Relaxed surfaces of NZnCa2As (P4/mmm)

Miller indices refer to the conventional cell with roughly a = 4.7 Å, c = 3.9 Å. A slab's termination, or an adsorbate's site, needn't be the most stable one. Unless it was free, the lattice is the bulk crystal's, which may come from another functional.

A (101) slab (10 As, 20 Ca, 10 N and 10 Zn atoms), relaxed in r2SCAN with the first 26 atoms held:
50
Lattice="6.2368 0 0 0 9.7383 0 0 0 30.2335" pbc="T T F"
N 2.435 0 12.074
Ca 2.435 2.435 12.074
As 5.554 2.435 12.074
N 2.435 4.869 12.074
Ca 2.435 7.304 12.074
As 5.554 7.304 12.074
Ca 0.535 0 13.595
Zn 3.653 0 13.595
Ca 0.535 4.869 13.595
Zn 3.653 4.869 13.595
N 4.871 0 15.117
As 1.752 2.435 15.117
Ca 4.871 2.435 15.117
N 4.871 4.869 15.117
As 1.752 7.304 15.117
Ca 4.871 7.304 15.117
Ca 2.97 0 16.638
Zn 6.089 0 16.638
Ca 2.97 4.869 16.638
Zn 6.089 4.869 16.638
N 1.069 0 18.159
Ca 1.069 2.435 18.159
As 4.188 2.435 18.159
N 1.069 4.869 18.159
Ca 1.069 7.304 18.159
As 4.188 7.304 18.159
Ca 1.933 0 7.749
Zn 4.205 4.869 7.903
As 2.906 2.719 8.504
As 2.906 7.019 8.504
Zn 1.571 4.869 8.581
N 5.907 4.869 8.788
Ca 6.017 2.499 9.032
Ca 6.017 7.239 9.032
N 0.147 0 9.095
Ca 4.418 0 10.595
Zn 1.151 0 10.678
Ca 4.353 4.869 10.747
Ca 5.388 0 19.487
Zn 2.354 4.869 19.555
Ca 5.323 4.869 19.638
N 3.357 4.869 21.138
Ca 3.725 2.37 21.202
Ca 3.725 7.368 21.202
N 3.835 0 21.445
Zn 1.934 0 21.652
As 0.598 2.15 21.73
As 0.598 7.588 21.73
Zn 5.537 0 22.331
Ca 1.571 4.869 22.485

A (101) slab (5 As, 10 Ca, 5 N and 5 Zn atoms), relaxed in r2SCAN with the first 10 atoms held:
25
Lattice="4.8692 0 0 0 6.2368 0 0 0 28.7122" pbc="T T F"
Ca 0 0.535 12.074
Zn 0 3.653 12.074
As 2.435 1.752 13.595
N 0 4.871 13.595
Ca 2.435 4.871 13.595
Ca 0 2.97 15.117
Zn 0 6.089 15.117
N 0 1.069 16.638
Ca 2.435 1.069 16.638
As 2.435 4.188 16.638
Ca 2.435 1.354 7.051
N 0 1.262 7.391
As 2.435 4.245 8.275
Zn 0 2.583 8.736
Ca 0 5.725 8.73
As 2.435 5.495 10.505
Ca 2.435 2.409 10.624
N 0 2.409 10.692
Zn 0 2.222 18.171
Ca 0 5.389 18.174
Ca 2.435 3.618 19.616
N 0 3.394 19.69
As 2.435 0.555 19.752
Ca 0 1.471 21.113
Zn 0 4.618 21.337

A (001) slab (8 As, 16 Ca, 8 N and 8 Zn atoms), relaxed in r2SCAN:
40
Lattice="4.8692 0 0 0 9.7383 0 0 0 30.6094" pbc="T T F"
As 2.435 8.001 7.131
Zn 0 9.064 7.522
Ca 2.435 5.046 9.404
N 0 0.051 9.538
Ca 2.435 9.633 9.511
Ca 0 2.466 9.562
N 0 4.858 9.594
Ca 0 7.215 9.557
As 2.435 2.483 11.243
As 2.435 7.307 11.431
Zn 0 9.725 11.434
Zn 0 4.829 11.468
Ca 2.435 4.879 13.35
N 0 0.002 13.373
Ca 0 2.428 13.351
N 0 4.862 13.399
Ca 0 7.295 13.374
Ca 2.435 9.728 13.35
As 2.435 2.439 15.248
Zn 0 4.851 15.313
Zn 0 9.72 15.296
As 2.435 7.308 15.361
Ca 0 2.426 17.236
N 0 4.871 17.236
N 0 9.731 17.211
Ca 2.435 0.01 17.26
Ca 2.435 4.859 17.259
Ca 0 7.297 17.258
Zn 0 9.698 19.141
As 2.435 2.438 19.178
Zn 0 4.856 19.176
As 2.435 7.352 19.367
Ca 0 7.335 21.047
N 0 9.727 21.016
Ca 0 2.346 21.053
Ca 2.435 4.764 21.098
N 0 4.92 21.071
Ca 2.435 0.177 21.205
Zn 0 4.195 23.088
As 2.435 3.132 23.479
